Relaxed surfaces of Ba3MgAu5 (Pmmn)

Miller indices refer to the conventional cell with roughly a = 4.4 Å, b = 4.7 Å, c = 25.6 Å. A slab's termination, or an adsorbate's site, needn't be the most stable one. Unless it was free, the lattice is the bulk crystal's, which may come from another functional.

A (001) slab with AuBaMg beyond the crystal's formula (16 Au, 10 Ba and 4 Mg atoms), relaxed in r2SCAN:
30
Lattice="4.363 0 0 0 4.698 0 0 0 55.8326" pbc="T T F"
Ba 3.272 1.175 8.203
Au 1.091 3.524 9.12
Au 1.091 1.175 10.793
Ba 3.272 3.524 12.012
Au 1.091 1.175 13.657
Mg 1.091 3.524 15.189
Mg 3.272 1.175 15.267
Au 3.272 3.524 16.792
Ba 1.091 1.175 18.456
Au 3.272 3.524 19.617
Au 3.272 1.175 21.155
Ba 1.091 3.524 22.518
Au 3.272 1.175 23.942
Au 3.272 3.524 25.711
Ba 1.091 1.175 26.453
Ba 3.272 3.524 29.379
Au 1.091 1.175 30.122
Au 1.091 3.524 31.891
Ba 3.272 1.175 33.314
Au 1.091 3.524 34.678
Au 1.091 1.175 36.216
Ba 3.272 3.524 37.376
Au 1.091 1.175 39.04
Mg 3.272 1.175 40.644
Mg 1.091 3.524 40.565
Au 3.272 3.524 42.175
Ba 1.091 1.175 43.82
Au 3.272 3.524 45.04
Au 3.272 1.175 46.713
Ba 1.091 3.524 47.63

A (001) slab (10 Au, 6 Ba and 2 Mg atoms), relaxed in r2SCAN:
18
Lattice="4.363 0 0 0 4.698 0 0 0 38.3026" pbc="T T F"
Ba 3.272 3.524 7.881
Au 1.091 1.175 8.778
Au 1.091 3.524 10.416
Ba 3.272 1.175 11.85
Au 1.091 3.524 13.206
Au 1.091 1.175 14.755
Ba 3.272 3.524 15.908
Au 1.091 1.175 17.581
Mg 1.091 3.524 19.112
Mg 3.272 1.175 19.19
Au 3.272 3.524 20.722
Ba 1.091 1.175 22.394
Au 3.272 3.524 23.547
Au 3.272 1.175 25.096
Ba 1.091 3.524 26.453
Au 3.272 1.175 27.887
Au 3.272 3.524 29.524
Ba 1.091 1.175 30.422

A (001) slab with Au2Ba2Mg2 beyond the crystal's formula (12 Au, 8 Ba and 4 Mg atoms), relaxed in r2SCAN:
24
Lattice="4.363 0 0 0 4.698 0 0 0 47.7252" pbc="T T F"
Ba 3.272 3.524 8.198
Au 1.091 1.175 9.541
Mg 1.091 3.524 11.135
Mg 3.272 1.175 11.187
Au 3.272 3.524 12.726
Ba 1.091 1.175 14.415
Au 3.272 3.524 15.557
Au 3.272 1.175 17.101
Ba 1.091 3.524 18.468
Au 3.272 1.175 19.891
Au 3.272 3.524 21.656
Ba 1.091 1.175 22.402
Ba 3.272 3.524 25.323
Au 1.091 1.175 26.069
Au 1.091 3.524 27.835
Ba 3.272 1.175 29.257
Au 1.091 3.524 30.624
Au 1.091 1.175 32.168
Ba 3.272 3.524 33.31
Au 1.091 1.175 34.999
Mg 1.091 3.524 36.539
Mg 3.272 1.175 36.59
Au 3.272 3.524 38.184
Ba 1.091 1.175 39.527

A (001) slab with Au8Ba6 beyond the crystal's formula (18 Au, 12 Ba and 2 Mg atoms), relaxed in r2SCAN:
32
Lattice="4.363 0 0 0 4.698 0 0 0 60.133" pbc="T T F"
Ba 1.091 1.175 8.077
Au 3.272 3.524 8.97
Au 3.272 1.175 10.609
Ba 1.091 3.524 12.014
Au 3.272 1.175 13.405
Au 3.272 3.524 15.166
Ba 1.091 1.175 15.921
Ba 3.272 3.524 18.825
Au 1.091 1.175 19.57
Au 1.091 3.524 21.335
Ba 3.272 1.175 22.76
Au 1.091 3.524 24.125
Au 1.091 1.175 25.666
Ba 3.272 3.524 26.82
Au 1.091 1.175 28.496
Mg 1.091 3.524 30.028
Mg 3.272 1.175 30.105
Au 3.272 3.524 31.637
Ba 1.091 1.175 33.313
Au 3.272 3.524 34.467
Au 3.272 1.175 36.008
Ba 1.091 3.524 37.373
Au 3.272 1.175 38.798
Au 3.272 3.524 40.563
Ba 1.091 1.175 41.308
Ba 3.272 3.524 44.212
Au 1.091 1.175 44.967
Au 1.091 3.524 46.728
Ba 3.272 1.175 48.119
Au 1.091 3.524 49.524
Au 1.091 1.175 51.163
Ba 3.272 3.524 52.056

A (001) slab with Au4Ba4 beyond the crystal's formula (14 Au, 10 Ba and 2 Mg atoms), relaxed in r2SCAN:
26
Lattice="4.363 0 0 0 4.698 0 0 0 52.0255" pbc="T T F"
Ba 1.091 3.524 8.279
Au 3.272 1.175 9.256
Au 3.272 3.524 11.049
Ba 1.091 1.175 11.884
Ba 3.272 3.524 14.783
Au 1.091 1.175 15.503
Au 1.091 3.524 17.28
Ba 3.272 1.175 18.706
Au 1.091 3.524 20.074
Au 1.091 1.175 21.614
Ba 3.272 3.524 22.766
Au 1.091 1.175 24.442
Mg 1.091 3.524 25.973
Mg 3.272 1.175 26.052
Au 3.272 3.524 27.584
Ba 1.091 1.175 29.259
Au 3.272 3.524 30.412
Au 3.272 1.175 31.951
Ba 1.091 3.524 33.32
Au 3.272 1.175 34.746
Au 3.272 3.524 36.522
Ba 1.091 1.175 37.242
Ba 3.272 3.524 40.141
Au 1.091 1.175 40.976
Au 1.091 3.524 42.77
Ba 3.272 1.175 43.747

A (001) slab with Au18Ba12 beyond the crystal's formula (38 Au, 24 Ba and 4 Mg atoms), relaxed in r2SCAN:
66
Lattice="6.4115 0 0 0.4735 6.3939 0 0 0 63.4821" pbc="T T F"
Au 4.809 0 8.188
Ba 1.603 0 9.563
Ba 5.045 3.197 9.563
Au 1.84 3.197 10.538
Au 4.809 0 10.981
Au 0.203 1.677 12.255
Au 3.476 4.717 12.255
Ba 3.336 1.586 13.647
Ba 6.755 4.808 13.647
Au 0.119 1.599 15.053
Au 3.56 4.795 15.053
Au 1.84 3.197 16.84
Au 4.809 0 16.855
Ba 1.603 0 17.571
Ba 5.045 3.197 17.571
Ba 4.809 0 20.482
Ba 1.84 3.197 20.491
Au 1.603 0 21.232
Au 5.045 3.197 21.232
Au 3.327 1.596 23.004
Au 6.764 4.798 23.004
Ba 0.118 1.598 24.435
Ba 3.561 4.795 24.435
Au 3.324 1.599 25.794
Au 0.356 4.795 25.794
Au 1.603 0 27.337
Au 5.045 3.197 27.337
Ba 4.809 0 28.491
Ba 1.84 3.197 28.491
Au 1.603 0 30.167
Au 5.045 3.197 30.167
Mg 3.324 1.599 31.696
Mg 0.355 4.795 31.696
Mg 0.118 1.599 31.786
Mg 3.561 4.795 31.786
Au 4.809 0 33.315
Au 1.84 3.197 33.315
Ba 1.603 0 34.991
Ba 5.045 3.197 34.991
Au 4.809 0 36.145
Au 1.84 3.197 36.145
Au 0.118 1.599 37.688
Au 3.561 4.795 37.688
Ba 3.324 1.598 39.047
Ba 0.355 4.795 39.047
Au 0.121 1.596 40.478
Au 3.558 4.798 40.478
Au 4.809 0 42.25
Au 1.84 3.197 42.251
Ba 1.603 0 43
Ba 5.045 3.197 42.991
Ba 4.809 0 45.911
Ba 1.84 3.197 45.911
Au 1.603 0 46.627
Au 5.045 3.197 46.642
Au 3.325 1.599 48.429
Au 0.355 4.795 48.429
Ba 0.13 1.586 49.835
Ba 3.549 4.808 49.835
Au 3.409 1.677 51.227
Au 6.682 4.717 51.227
Au 1.603 0 52.501
Au 5.045 3.197 52.944
Ba 4.809 0 53.92
Ba 1.84 3.197 53.92
Au 1.603 0 55.294
